Relaxed point defects in SrSi7P10 (P1)

Each is one defect in a periodic cell, named by the atoms that it adds and removes. Nearby atoms may have rearranged, and its site needn't be the most stable one. Unless it was free, the lattice is the bulk crystal's, which may come from another functional.

One Sr vacancy (P40Si28Sr3, net moment 2 μB), relaxed in r2SCAN:
71
Lattice="7.4806 2.8025 -7.5973 23.266 -2.2034 -15.197 -16.4311 -7.818 0.0181" pbc="T T T"
P 27.423 -0.746 -22.211
Si 17.387 -4.742 -21.427
P 12.376 -6.232 -20.108
Si 27.592 -0.32 -20.064
P 25.502 0.018 -19.3
Si 15.288 -3.708 -18.839
P 22.526 -1.675 -18.555
Si 12.17 -5.373 -18.058
P 19.443 -3.324 -17.855
P 16.335 -4.928 -17.258
P 10.106 -4.982 -17.211
Si 9.09 -7.074 -17.121
P 13.142 -6.779 -16.563
P 6.878 -6.794 -16.545
P 20.599 -0.533 -15.925
Sr 16.766 -2.388 -15.138
P 7.692 -3.677 -14.568
P 13.777 -3.634 -14.603
Si 6.928 -5.741 -14.498
Si 13.094 -5.723 -14.522
Si 3.8 -7.541 -13.851
P 4.745 -5.485 -13.911
P 10.906 -5.5 -13.928
Si 14.013 0.321 -13.92
P 7.733 -7.458 -13.269
P 1.605 -7.429 -13.331
P 8.912 -1.223 -12.55
P 15.075 -1.214 -12.577
Si 13.92 -3.163 -12.461
Si 7.745 -3.165 -12.431
Si 4.771 -4.856 -11.756
Si 10.944 -4.836 -11.78
P 5.644 -2.784 -11.733
P 11.832 -2.758 -11.735
Si 11.867 1.341 -11.258
Si 1.643 -6.559 -11.234
P 2.691 -4.572 -10.912
P 8.86 -4.525 -10.936
Si -1.433 -8.152 -10.494
Si 8.804 -0.344 -10.48
P -0.4 -6.169 -10.326
P 5.766 -6.197 -10.269
P 12.945 0.118 -9.699
Si 5.722 -1.95 -9.596
Si 11.923 -1.923 -9.601
P 6.755 0.075 -9.629
P 9.749 -1.776 -8.971
P 3.542 -1.733 -8.973
P 6.537 -3.501 -8.266
P 0.362 -3.52 -8.224
Sr 3.38 -4.951 -7.582
Sr -2.632 -4.943 -7.596
Si 9.704 -0.686 -6.959
Si 3.48 -0.63 -6.955
P -5.698 -6.517 -6.897
P 7.51 -0.431 -6.406
Si 0.294 -2.529 -6.266
P 1.303 -0.499 -6.32
P 4.371 -2.313 -5.729
P -1.849 -2.37 -5.642
P -4.725 -4.008 -4.906
Si -5.892 -5.943 -4.762
Si -8.89 -7.63 -4.232
Si 1.338 0.157 -4.167
P -8.009 -5.553 -4.136
Si -1.772 -1.465 -3.579
P -10.967 -7.31 -3.382
Si -4.855 -3.109 -2.857
P 2.371 -1.164 -2.667
Si -7.941 -4.79 -1.971
P -13.138 -6.317 -0.592

One P vacancy (P29Si21Sr3, charge +3), loosely relaxed in r2SCAN:
53
Lattice="-2.7665 -5.0131 -7.5843 -7.4806 -2.8025 7.5973 -8.3048 7.8084 0.0024" pbc="T T T"
Si -5.878 -2.528 -6.326
P -8.016 -2.305 -5.681
P -4.779 -4.029 -4.978
Si -8.057 1.961 -4.848
Si -11.062 0.103 -4.207
Si -4.833 0.167 -4.237
P -10.207 2.19 -4.139
Si -8.023 -1.401 -3.642
P -13.146 0.489 -3.377
P -6.921 0.557 -3.397
Si -4.974 -3.045 -2.97
Si -11.004 -3.214 -2.869
P -3.803 -1.173 -2.761
P -10.06 -1.185 -2.673
P -6.982 -2.643 -2.102
Si -7.834 -4.74 -2.045
Si -10.168 2.855 -1.984
P -9.204 4.972 -2.007
P -10.024 -4.674 -1.346
P -6.071 3.238 -1.312
P -12.582 3.35 -1.3
P -3.099 1.442 -0.674
P -9.434 1.353 -0.6
P -14.459 2.178 -0.564
Sr -0.171 -0.069 -0.054
Sr -6.363 0.273 -0.104
Sr -12.262 -0.335 0.155
Si -10.017 -3.56 0.649
P -3.574 -1.36 0.594
P -15.609 -1.328 0.612
P -9.17 -1.539 0.654
Si -12.056 4.351 0.652
Si -6.075 4.392 0.653
P -12.225 -3.365 1.23
P -8.301 4.486 1.227
Si -9.313 2.444 1.308
Si -15.093 2.947 1.612
P -9.027 -5.238 1.792
P -11.509 2.638 1.945
P -8.169 0.956 2.639
Si -3.202 -0.952 2.749
Si -9.283 -1.021 2.776
P -14.307 1.079 2.757
Si -6.23 -2.915 3.275
P -5.3 -0.72 3.434
P -11.394 -0.583 3.424
Si -9.263 -4.42 3.906
Si -11.439 3.503 4.048
P -8.215 -2.451 4.242
Si -14.533 1.828 4.842
P -13.503 3.847 4.966
Si -11.384 0.207 5.594
P -10.32 2.227 5.551

One P vacancy (P29Si21Sr3, charge -3), loosely relaxed in r2SCAN:
53
Lattice="-2.7665 -5.0131 -7.5843 -7.4806 -2.8025 7.5973 -8.3048 7.8084 0.0024" pbc="T T T"
Si -5.788 -2.476 -6.202
P -7.97 -2.39 -5.664
Si -8.071 1.871 -4.869
P -4.646 -3.915 -4.836
Si -10.993 0.156 -4.174
Si -4.819 0.125 -4.054
P -10.143 2.232 -4.097
Si -7.972 -1.509 -3.599
P -6.965 0.495 -3.411
P -13.067 0.481 -3.291
Si -11.063 -3.164 -2.808
Si -4.861 -2.998 -2.764
P -10.013 -1.182 -2.678
P -3.957 -1.045 -2.425
P -9.083 5.085 -2.304
P -6.983 -2.766 -2.011
Si -8.022 -4.792 -1.885
Si -9.994 3.096 -1.95
P -6.016 3.231 -1.353
P -10.173 -4.564 -1.272
P -12.191 3.315 -1.331
P -9.277 1.464 -0.621
P -3.007 1.512 -0.563
Sr -0.228 -0.226 -0.439
P -15.607 1.517 -0.444
Sr -6.075 -0.02 -0.183
Sr -12.431 0.127 0.104
P -15.641 -1.44 0.596
P -9.539 -1.28 0.553
P -3.1 -1.373 0.731
Si -6.068 4.296 0.665
Si -12.163 4.368 0.683
Si -10 -3.462 0.818
P -6.034 -3.289 1.221
Si -9.241 2.446 1.334
P -8.257 4.49 1.256
P -12.255 -3.267 1.358
Si -15.564 2.584 1.514
P -11.38 2.673 1.958
P -14.309 0.95 2.647
Si -9.315 -0.963 2.702
P -8.156 0.979 2.705
Si -9.104 -4.624 2.84
Si -3.078 -0.847 2.856
Si -6.121 -2.627 3.34
P -11.386 -0.591 3.538
P -5.204 -0.575 3.546
P -8.297 -2.652 3.866
Si -11.39 3.533 4.031
Si -14.493 1.801 4.735
P -13.471 3.822 4.871
P -10.347 2.303 5.604
Si -11.318 0.222 5.674

One P vacancy (P29Si21Sr3, charge +1), relaxed in r2SCAN:
53
Lattice="-2.7665 -5.0131 -7.5843 -7.4806 -2.8025 7.5973 -8.3048 7.8084 0.0024" pbc="T T T"
Si -5.836 -2.557 -6.285
P -7.983 -2.362 -5.666
P -4.701 -4.072 -4.96
Si -8.017 1.887 -4.707
Si -4.815 0.131 -4.191
Si -10.975 0.185 -4.114
P -10.017 2.212 -3.726
Si -7.925 -1.505 -3.6
P -13.095 0.43 -3.354
P -6.876 0.462 -3.3
Si -4.807 -3.198 -2.892
P -9.988 -1.21 -2.692
P -3.816 -1.196 -2.684
Si -7.933 -4.775 -1.994
P -6.867 -2.758 -2.05
P -9.013 5.164 -2.006
Si -9.976 3.096 -1.573
P -10.131 -4.558 -1.465
P -12.221 3.208 -1.306
P -6.075 3.279 -1.336
P -3.056 1.454 -0.651
P -15.455 1.482 -0.643
Sr -12.708 -0.177 0.034
Sr -5.971 -0.061 0.109
P -9.474 -1.335 0.511
Si -10.163 -3.435 0.563
P -3.166 -1.489 0.63
P -15.635 -1.362 0.748
Si -12.341 4.31 0.671
Si -6.047 4.356 0.684
Si -9.354 2.691 1.063
P -12.334 -3.316 1.249
P -6.196 -3.291 1.258
Si -15.503 2.481 1.309
P -8.224 4.673 1.254
P -11.458 2.587 1.821
P -9.348 -5.131 1.858
P -8.206 1.068 2.396
Si -9.355 -0.894 2.655
P -14.374 1.029 2.696
Si -3.13 -0.971 2.755
Si -6.135 -2.636 3.397
P -5.231 -0.577 3.444
P -11.44 -0.591 3.462
Si -11.365 3.469 3.906
Si -9.272 -4.287 3.952
P -8.234 -2.277 4.167
Si -8.279 1.86 4.555
Si -14.454 1.906 4.755
P -13.385 3.858 4.883
P -10.322 2.232 5.463
Si -11.374 0.192 5.617
Sr -7.515 -2.707 7.469

One P vacancy (P29Si21Sr3, charge -1), relaxed in r2SCAN:
53
Lattice="-2.7665 -5.0131 -7.5843 -7.4806 -2.8025 7.5973 -8.3048 7.8084 0.0024" pbc="T T T"
Si -5.874 -2.53 -6.276
P -8.026 -2.326 -5.674
P -4.746 -4.039 -4.957
Si -8.052 1.879 -4.782
Si -10.99 0.148 -4.215
Si -4.843 0.154 -4.161
P -10.099 2.219 -3.957
Si -7.997 -1.48 -3.593
P -13.085 0.386 -3.403
P -6.93 0.484 -3.317
Si -4.854 -3.16 -2.894
Si -11.059 -3.186 -2.849
P -10.048 -1.164 -2.671
P -3.82 -1.179 -2.688
P -6.913 -2.721 -2.057
P -9.041 5.167 -2.063
Si -7.955 -4.752 -1.964
Si -9.985 3.096 -1.754
P -12.237 3.235 -1.401
P -6.128 3.284 -1.361
P -10.12 -4.527 -1.301
P -15.457 1.486 -0.644
P -3.124 1.473 -0.634
Sr -12.64 -0.11 0.007
Sr -0.042 0.007 0.003
Sr -6.163 0.007 0.261
P -3.222 -1.465 0.623
Si -12.251 4.256 0.628
Si -6.085 4.383 0.645
Si -10.118 -3.411 0.679
P -15.552 -1.376 0.672
P -9.434 -1.315 0.655
Si -9.09 2.434 0.824
P -6.124 -3.317 1.247
P -8.252 4.604 1.191
P -12.322 -3.296 1.277
Si -15.48 2.483 1.311
P -11.265 2.537 1.696
P -9.314 -5.116 1.92
P -14.367 1.01 2.669
P -8.184 1.03 2.688
Si -3.133 -0.979 2.757
Si -9.305 -0.857 2.811
Si -6.117 -2.638 3.39
P -11.441 -0.585 3.499
P -5.224 -0.566 3.46
Si -11.308 3.405 3.788
Si -9.243 -4.253 3.975
P -8.196 -2.281 4.234
Si -14.481 1.92 4.717
P -13.327 3.825 4.805
P -10.376 2.263 5.508
Si -11.423 0.221 5.636

One P vacancy (P29Si21Sr3, charge +2, atomic moments summing to 0.5 μB), loosely relaxed in r2SCAN:
53
Lattice="-2.7665 -5.0131 -7.5843 -7.4806 -2.8025 7.5973 -8.3048 7.8084 0.0024" pbc="T T T"
Si -5.879 -2.534 -6.318
P -8.014 -2.308 -5.674
P -4.791 -4.065 -4.993
Si -8.035 1.937 -4.858
Si -11.021 0.126 -4.188
Si -4.838 0.154 -4.221
P -10.15 2.206 -4.144
Si -7.986 -1.445 -3.613
P -13.121 0.476 -3.385
P -6.917 0.535 -3.388
Si -11.033 -3.186 -2.866
Si -4.91 -3.141 -2.939
P -10.033 -1.185 -2.66
P -3.861 -1.187 -2.714
P -6.947 -2.73 -2.087
Si -7.942 -4.771 -2.007
Si -10.069 2.966 -2.002
P -9.106 5.041 -2.013
P -12.309 3.23 -1.418
P -10.111 -4.636 -1.337
P -6.058 3.255 -1.327
P -3.098 1.451 -0.673
P -9.315 1.421 -0.639
P -14.86 2.05 -0.47
Sr -6.328 0.268 -0.1
Sr -0.169 -0.064 0.001
Sr -12.242 -0.172 0.122
Si -11.927 4.289 0.509
P -3.583 -1.413 0.605
P -15.572 -1.337 0.598
Si -10.076 -3.535 0.671
P -9.199 -1.524 0.66
Si -6.058 4.395 0.652
P -12.276 -3.338 1.236
P -8.272 4.503 1.248
Si -9.273 2.453 1.293
Si -15.276 2.875 1.615
P -9.187 -5.212 1.895
P -11.466 2.641 1.909
P -8.163 0.966 2.649
P -14.317 1.076 2.724
Si -9.291 -0.999 2.783
Si -3.224 -0.986 2.759
Si -6.273 -2.931 3.227
P -5.326 -0.742 3.433
P -11.405 -0.591 3.438
Si -9.305 -4.353 3.981
Si -11.419 3.513 4.002
P -8.22 -2.404 4.26
Si -14.483 1.857 4.808
P -13.479 3.869 4.906
P -10.34 2.256 5.538
Si -11.376 0.22 5.598

One P vacancy (P29Si21Sr3, charge -2, atomic moments summing to 0.4 μB), loosely relaxed in r2SCAN:
53
Lattice="-2.7665 -5.0131 -7.5843 -7.4806 -2.8025 7.5973 -8.3048 7.8084 0.0024" pbc="T T T"
Si -5.825 -2.494 -6.217
P -7.996 -2.404 -5.66
P -4.679 -3.929 -4.855
Si -8.063 1.859 -4.862
Si -11.005 0.144 -4.191
Si -4.833 0.129 -4.078
P -10.145 2.215 -4.112
Si -7.979 -1.517 -3.596
P -6.965 0.483 -3.398
P -13.067 0.483 -3.299
Si -11.068 -3.169 -2.783
Si -4.86 -3.009 -2.789
P -10.022 -1.183 -2.682
P -3.848 -1.086 -2.556
P -9.128 5.112 -2.408
P -6.964 -2.738 -1.997
Si -10.033 3.077 -1.977
Si -8.002 -4.77 -1.847
P -6.056 3.24 -1.354
P -12.217 3.304 -1.344
P -10.166 -4.579 -1.231
P -9.262 1.482 -0.63
P -3.046 1.514 -0.589
Sr -0.236 -0.207 -0.427
P -15.599 1.514 -0.428
Sr -6.053 -0.002 -0.213
Sr -12.423 0.113 0.076
P -15.626 -1.445 0.603
P -9.508 -1.361 0.59
P -3.139 -1.379 0.711
Si -6.066 4.297 0.668
Si -12.176 4.351 0.674
Si -10.091 -3.497 0.887
P -6.042 -3.286 1.237
P -8.258 4.482 1.238
P -12.321 -3.268 1.339
Si -9.249 2.447 1.339
Si -15.487 2.548 1.538
P -11.39 2.662 1.953
Si -9.33 -0.945 2.726
P -14.278 0.925 2.655
P -8.159 0.981 2.721
Si -3.084 -0.866 2.841
Si -8.952 -4.529 2.947
Si -6.081 -2.605 3.358
P -11.407 -0.586 3.532
P -5.188 -0.547 3.576
P -8.246 -2.556 3.943
Si -11.38 3.533 4.024
Si -14.485 1.819 4.713
P -13.455 3.828 4.882
P -10.354 2.308 5.611
Si -11.353 0.243 5.665

One Sr vacancy (P30Si21Sr2, charge -1, atomic moments summing to 0.5 μB), relaxed in r2SCAN:
53
Lattice="-2.7665 -5.0131 -7.5843 -7.4806 -2.8025 7.5973 -8.3048 7.8084 0.0024" pbc="T T T"
Si -5.844 -2.561 -6.318
P -7.99 -2.333 -5.69
P -4.742 -4.032 -4.943
Si -8.013 1.879 -4.777
Si -4.827 0.142 -4.207
Si -11.02 0.17 -4.248
P -10.138 2.244 -4.149
Si -7.978 -1.496 -3.602
P -13.1 0.469 -3.4
P -6.896 0.468 -3.33
Si -11.037 -3.16 -2.886
Si -4.913 -3.151 -2.898
P -10.042 -1.154 -2.721
P -3.847 -1.178 -2.702
Si -7.976 -4.804 -1.957
P -6.953 -2.743 -2.021
Si -10.076 3.038 -2.001
P -9.095 5.096 -2.015
P -10.161 -4.604 -1.373
P -12.277 3.253 -1.381
P -6.071 3.294 -1.379
P -9.25 1.487 -0.663
P -3.093 1.478 -0.695
P -15.236 1.541 -0.6
Sr -12.206 0.02 0.01
Sr -6.145 0.086 -0.006
P -9.384 -1.474 0.603
P -3.264 -1.43 0.588
Si -6.062 4.37 0.634
Si -10.133 -3.545 0.657
P -15.328 -1.447 0.69
Si -12.29 4.323 0.653
P -12.322 -3.327 1.24
P -8.264 4.544 1.193
P -6.156 -3.328 1.288
Si -9.239 2.498 1.285
Si -15.485 2.462 1.389
P -9.346 -5.239 1.93
P -11.399 2.643 1.883
P -8.171 0.973 2.624
Si -9.318 -0.98 2.737
Si -3.153 -0.942 2.714
P -14.332 1.011 2.72
Si -6.149 -2.637 3.431
P -11.424 -0.588 3.445
P -5.239 -0.576 3.476
Si -9.265 -4.295 3.971
Si -11.396 3.507 3.952
P -8.237 -2.311 4.252
Si -14.513 1.919 4.768
P -13.414 3.869 4.933
P -10.339 2.273 5.515
Si -11.384 0.234 5.61

One Si vacancy (P30Si20Sr3, charge -4), loosely relaxed in r2SCAN:
53
Lattice="-2.7665 -5.0131 -7.5843 -7.4806 -2.8025 7.5973 -8.3048 7.8084 0.0024" pbc="T T T"
Si -5.835 -2.496 -6.228
P -8.014 -2.353 -5.702
P -4.746 -3.963 -4.854
Si -8.098 1.881 -4.897
Si -11.004 0.158 -4.2
Si -4.799 0.114 -4.074
P -10.168 2.239 -4.101
Si -7.978 -1.477 -3.631
P -6.957 0.515 -3.452
P -13.076 0.468 -3.323
Si -11.049 -3.143 -2.898
Si -4.881 -3.019 -2.795
P -10.018 -1.163 -2.69
P -3.939 -1.084 -2.484
P -7.001 -2.76 -2.065
P -9.055 5.127 -2.147
Si -8.01 -4.795 -2.003
Si -9.981 3.146 -1.95
P -10.172 -4.532 -1.368
P -6.03 3.241 -1.412
P -12.203 3.305 -1.359
P -15.34 1.531 -0.723
P -9.304 1.467 -0.642
P -3.002 1.514 -0.59
Sr -6.047 -0.061 -0.176
Sr -12.267 0.08 0.109
P -15.622 -1.418 0.566
Si -6.092 4.326 0.6
Si -10.085 -3.599 0.736
P -9.392 -1.49 0.694
P -3.159 -1.421 0.688
Si -12.266 4.336 0.673
P -6.144 -3.326 1.243
P -8.267 4.508 1.235
P -12.275 -3.292 1.339
Si -15.585 2.457 1.267
Si -9.265 2.472 1.299
P -9.363 -5.296 1.903
P -11.403 2.665 1.931
P -14.373 0.977 2.592
P -8.187 0.991 2.64
Si -9.229 -1.037 2.847
Si -3.132 -0.897 2.811
Si -6.211 -2.626 3.391
P -5.245 -0.59 3.444
P -11.361 -0.605 3.513
Si -11.402 3.523 4.001
P -8.215 -2.431 4.216
Si -14.558 1.835 4.71
P -13.467 3.811 4.849
Si -11.33 0.222 5.646
P -10.329 2.295 5.559
Sr -7.415 -2.6 7.32

One interstitial P atom (P31Si21Sr3, charge +1), loosely relaxed in r2SCAN:
55
Lattice="-2.7665 -5.0131 -7.5843 -7.4806 -2.8025 7.5973 -8.3048 7.8084 0.0024" pbc="T T T"
Si -5.836 -2.498 -6.297
P -7.984 -2.387 -5.686
P -4.765 -4.032 -4.947
Si -8.084 1.836 -4.789
Si -11.026 0.151 -4.161
Si -4.824 0.161 -4.185
P -10.174 2.221 -4.08
Si -7.96 -1.518 -3.624
P -13.139 0.438 -3.392
P -6.914 0.456 -3.364
Si -4.872 -3.185 -2.87
Si -11.055 -3.092 -2.811
P -3.877 -1.182 -2.663
P -9.978 -1.139 -2.668
Si -8.008 -4.76 -2
P -6.933 -2.755 -2.043
P -9.071 5.03 -1.989
Si -10.12 2.98 -1.948
P -10.164 -4.541 -1.361
P -6.084 3.222 -1.376
P -12.296 3.178 -1.332
P -15.667 1.478 -0.618
P -9.002 1.523 -0.553
P -3.03 1.497 -0.647
Sr -13.2 -0.162 -0.275
Sr -5.934 0.02 -0.027
Sr -0.092 0.001 0.037
P -10.357 0.093 0.426
P -3.191 -1.472 0.607
Si -10.138 -3.528 0.67
P -15.761 -1.45 0.681
Si -12.265 4.278 0.68
Si -6.137 4.27 0.664
P -8.991 -1.571 0.757
P -12.322 -3.234 1.245
P -6.15 -3.353 1.281
Si -15.513 2.453 1.347
P -8.302 4.508 1.285
Si -9.266 2.462 1.444
P -11.465 2.555 1.883
P -9.342 -5.171 1.988
Si -3.175 -0.956 2.734
P -14.393 0.956 2.669
P -8.097 1.017 2.748
Si -9.262 -0.915 2.886
Si -6.145 -2.69 3.435
P -5.278 -0.61 3.449
P -11.413 -0.579 3.477
Si -11.416 3.471 3.909
Si -9.294 -4.31 4.059
P -8.195 -2.375 4.349
Si -14.499 1.837 4.731
P -13.422 3.797 4.912
P -10.386 2.27 5.508
Si -11.37 0.213 5.626

One interstitial P atom (P31Si21Sr3, charge +3), loosely relaxed in r2SCAN:
55
Lattice="-2.7665 -5.0131 -7.5843 -7.4806 -2.8025 7.5973 -8.3048 7.8084 0.0024" pbc="T T T"
Si -5.883 -2.614 -6.181
P -4.693 -4.005 -4.852
Si -8.045 1.83 -4.852
Si -11.014 0.118 -4.205
Si -4.917 0.186 -4.2
P -10.154 2.2 -4.178
Si -8.016 -1.572 -3.677
P -13.093 0.442 -3.361
P -6.987 0.418 -3.362
Si -11.086 -3.171 -2.869
Si -4.96 -3.149 -2.78
P -10.028 -1.204 -2.7
P -3.796 -1.172 -2.745
Si -7.962 -4.803 -1.981
P -7.011 -2.715 -2.016
Si -10.12 3.044 -2.037
P -9.04 5.052 -2.029
P -10.152 -4.601 -1.384
P -12.282 3.237 -1.38
P -6.107 3.163 -1.362
P -4.043 -0.288 -0.661
P -9.477 1.472 -0.657
P -2.746 1.531 -0.686
P -15.401 1.48 -0.649
Sr -6.982 -0.051 -0.074
Sr -18.176 -0.048 -0.007
Sr -12.45 0.056 0.006
P -15.47 -1.535 0.633
P -9.592 -1.458 0.626
Si -12.279 4.253 0.648
Si -6.064 4.252 0.647
Si -10.172 -3.562 0.656
P -2.789 -1.594 0.665
P -6.148 -3.235 1.221
P -8.253 4.457 1.24
P -12.351 -3.403 1.29
Si -15.427 2.492 1.294
Si -9.334 2.466 1.303
P -9.275 -5.196 1.916
P -5.299 2.493 1.856
P -11.466 2.632 1.955
P -14.351 0.972 2.647
P -8.25 0.967 2.655
Si -9.387 -0.973 2.75
Si -3.123 -0.908 2.835
Si -6.122 -2.644 3.387
P -5.253 -0.567 3.424
P -11.474 -0.582 3.466
Si -9.155 -4.305 3.966
Si -11.431 3.5 4.023
P -8.206 -2.304 4.216
Si -14.466 1.824 4.717
P -13.479 3.835 4.927
Si -11.427 0.216 5.586
P -10.368 2.237 5.586

One interstitial P atom (P31Si21Sr3, charge -1), loosely relaxed in r2SCAN:
55
Lattice="-2.7665 -5.0131 -7.5843 -7.4806 -2.8025 7.5973 -8.3048 7.8084 0.0024" pbc="T T T"
Si -5.845 -2.603 -6.286
P -4.686 -4.036 -4.957
Si -8.053 1.797 -4.86
Si -4.82 0.113 -4.212
Si -11.026 0.092 -4.059
P -10.143 2.161 -4.121
Si -7.965 -1.583 -3.674
P -6.93 0.399 -3.415
P -13.111 0.461 -3.293
Si -4.845 -3.161 -2.897
Si -11.07 -3.193 -2.848
P -3.794 -1.185 -2.715
P -9.963 -1.255 -2.64
P -6.911 -2.757 -2.073
P -8.985 5.003 -2.132
Si -7.906 -4.821 -1.995
Si -10.07 3.021 -2
P -10.092 -4.591 -1.374
P -6.073 3.19 -1.399
P -12.195 3.331 -1.332
P -2.969 1.427 -0.663
P -9.354 1.449 -0.632
P -15.385 1.484 -0.625
Sr -10.05 -7.551 -0.171
Sr -6.723 -0.101 -0.046
Sr -12.432 0.131 -0.01
P -3.946 -0.976 0.459
Si -10.153 -3.543 0.647
P -15.633 -1.481 0.598
Si -6.085 4.265 0.612
Si -11.962 4.584 0.586
P -9.51 -1.446 0.66
P -9.891 5.738 0.749
P -12.337 -3.361 1.234
P -6.009 -3.319 1.225
Si -15.39 2.503 1.314
Si -9.378 2.327 1.384
P -8.269 4.315 1.408
P -5.268 2.55 1.846
P -9.246 -5.186 1.896
P -11.495 2.731 1.908
Si -2.98 -1.033 2.501
P -14.333 0.909 2.601
P -8.207 0.899 2.686
Si -9.361 -1.026 2.809
Si -6.073 -2.638 3.335
P -11.446 -0.605 3.487
P -5.118 -0.603 3.452
Si -9.233 -4.34 3.958
Si -11.378 3.51 4.006
P -8.166 -2.38 4.215
Si -14.415 1.811 4.65
P -13.444 3.815 4.885
Si -11.352 0.165 5.649
P -10.357 2.246 5.555

One interstitial P atom (P31Si21Sr3, charge -3), loosely relaxed in r2SCAN:
55
Lattice="-2.7665 -5.0131 -7.5843 -7.4806 -2.8025 7.5973 -8.3048 7.8084 0.0024" pbc="T T T"
Sr -11.099 2.812 -7.439
Si -5.791 -2.464 -6.304
P -7.948 -2.382 -5.706
P -4.739 -3.982 -4.963
Si -7.941 1.888 -4.787
Si -4.744 0.153 -4.21
P -9.977 2.294 -4.015
Si -10.912 0.282 -3.907
Si -7.853 -1.558 -3.629
P -6.824 0.432 -3.376
Si -4.757 -3.199 -2.84
Si -10.993 -3.082 -2.832
P -3.762 -1.186 -2.743
P -12.647 0.849 -2.709
P -9.82 -1.191 -2.62
P -6.819 -2.75 -2.041
P -8.995 5.137 -1.975
Si -7.885 -4.77 -1.931
Si -9.996 3.091 -1.875
P -10.067 -4.531 -1.327
P -6.013 3.272 -1.338
P -12.143 3.316 -1.227
P -15.409 1.475 -0.599
P -3.027 1.451 -0.629
P -9.086 1.604 -0.566
Sr -6.328 0.111 -0.049
Sr -12.405 -0.15 0.127
P -3.522 -1.125 0.305
Si -10.065 -3.455 0.686
P -15.563 -1.441 0.69
P -9.333 -1.376 0.686
Si -6.135 4.32 0.715
Si -12.088 4.429 0.853
P -12.263 -3.224 1.204
P -6.053 -3.268 1.276
Si -15.368 2.519 1.333
Si -9.35 2.528 1.419
P -8.334 4.609 1.469
P -11.546 2.3 1.802
P -9.218 -5.147 1.943
Si -3.371 -0.682 2.427
P -14.3 1.024 2.695
P -8.15 1.053 2.685
Si -9.275 -0.912 2.827
P -10.807 5.172 2.977
Si -6.054 -2.625 3.421
P -11.379 -0.571 3.536
P -5.332 -0.487 3.501
Si -11.484 3.241 3.82
Si -9.19 -4.276 4.005
P -8.149 -2.31 4.272
Si -14.439 1.883 4.771
P -13.368 3.814 4.915
P -10.328 2.324 5.496
Si -11.288 0.268 5.689

One interstitial P atom (P31Si21Sr3, charge +2, atomic moments summing to 0.5 μB), loosely relaxed in r2SCAN:
55
Lattice="-2.7665 -5.0131 -7.5843 -7.4806 -2.8025 7.5973 -8.3048 7.8084 0.0024" pbc="T T T"
Sr -2.854 -4.947 -7.547
Si -5.824 -2.505 -6.294
P -7.972 -2.402 -5.682
P -4.753 -4.03 -4.936
Si -8.09 1.837 -4.79
Si -4.835 0.165 -4.18
Si -11.051 0.165 -4.149
P -10.172 2.226 -4.071
Si -7.924 -1.518 -3.631
P -13.152 0.428 -3.357
P -6.921 0.471 -3.356
Si -4.867 -3.181 -2.862
Si -11.099 -3.095 -2.778
P -9.966 -1.155 -2.699
P -3.884 -1.169 -2.646
Si -8.008 -4.746 -2.006
P -6.925 -2.748 -2.028
Si -10.119 3.005 -1.95
P -9.07 5.043 -1.969
P -6.09 3.223 -1.374
P -10.162 -4.528 -1.349
P -12.293 3.173 -1.326
P -15.69 1.493 -0.613
P -8.944 1.55 -0.572
P -3.027 1.49 -0.648
Sr -13.245 -0.101 -0.161
P -10.318 -0.106 -0.164
Sr -5.859 -0.029 -0.015
P -3.141 -1.512 0.641
Si -10.151 -3.516 0.681
P -15.793 -1.458 0.685
Si -12.256 4.255 0.688
Si -6.127 4.252 0.671
P -8.982 -1.555 0.775
P -12.333 -3.225 1.249
P -6.138 -3.348 1.283
P -8.296 4.468 1.305
Si -15.521 2.47 1.351
Si -9.283 2.454 1.462
P -11.474 2.509 1.896
P -9.345 -5.145 1.997
P -14.418 0.968 2.683
Si -3.163 -0.959 2.758
P -8.115 1.008 2.77
Si -9.287 -0.917 2.925
Si -6.132 -2.674 3.429
P -5.271 -0.593 3.441
P -11.429 -0.565 3.472
Si -11.423 3.457 3.927
Si -9.302 -4.298 4.073
P -8.187 -2.358 4.336
Si -14.503 1.85 4.744
P -13.429 3.81 4.919
Si -11.377 0.216 5.633
P -10.41 2.289 5.559

One interstitial Sr atom (P30Si21Sr4, charge +2), loosely relaxed in r2SCAN:
55
Lattice="-2.7665 -5.0131 -7.5843 -7.4806 -2.8025 7.5973 -8.3048 7.8084 0.0024" pbc="T T T"
Si -5.818 -2.492 -6.32
Si -8.135 1.922 -5.012
P -4.739 -3.955 -4.929
Si -4.812 0.239 -4.259
Si -11.062 0.184 -4.234
P -10.21 2.261 -4.234
Si -8.023 -1.535 -3.843
P -6.981 0.466 -3.691
P -13.059 0.482 -3.192
Si -11.095 -3.131 -2.909
Si -4.948 -2.982 -2.917
P -9.996 -1.159 -2.815
P -3.865 -1.048 -2.704
P -7.014 -2.616 -2.163
Si -10.27 3.187 -2.129
P -9.093 5.116 -2.088
Si -7.956 -4.703 -2.029
P -12.389 3.393 -1.452
P -10.129 -4.548 -1.444
P -6.139 3.22 -1.445
Sr -7.833 0.173 -0.915
P -15.446 1.559 -0.699
P -2.825 1.62 -0.718
P -10.053 1.693 -0.538
Sr -10.12 -7.699 -0.116
Sr -12.6 -0.089 0.08
Sr -4.964 -0.153 0.275
P -15.654 -1.437 0.471
Si -10.196 -3.541 0.603
Si -6.128 4.301 0.567
P -9.6 -1.452 0.663
Si -12.216 4.288 0.67
P -2.685 -1.68 0.832
P -12.341 -3.271 1.223
P -6.119 -3.189 1.187
Si -15.467 2.575 1.236
P -8.29 4.502 1.202
Si -9.392 2.541 1.386
P -5.239 2.586 1.721
P -9.302 -5.141 1.889
P -11.516 2.634 2.036
P -14.409 1.033 2.568
P -8.171 1.011 2.588
Si -9.374 -0.897 2.76
Si -3.017 -0.955 2.886
Si -6.147 -2.601 3.355
P -5.174 -0.567 3.426
P -11.468 -0.483 3.437
Si -9.293 -4.23 3.949
Si -11.457 3.586 4.053
P -8.225 -2.269 4.188
Si -14.528 1.876 4.646
P -13.537 3.883 4.912
Si -11.398 0.239 5.594
P -10.385 2.295 5.552
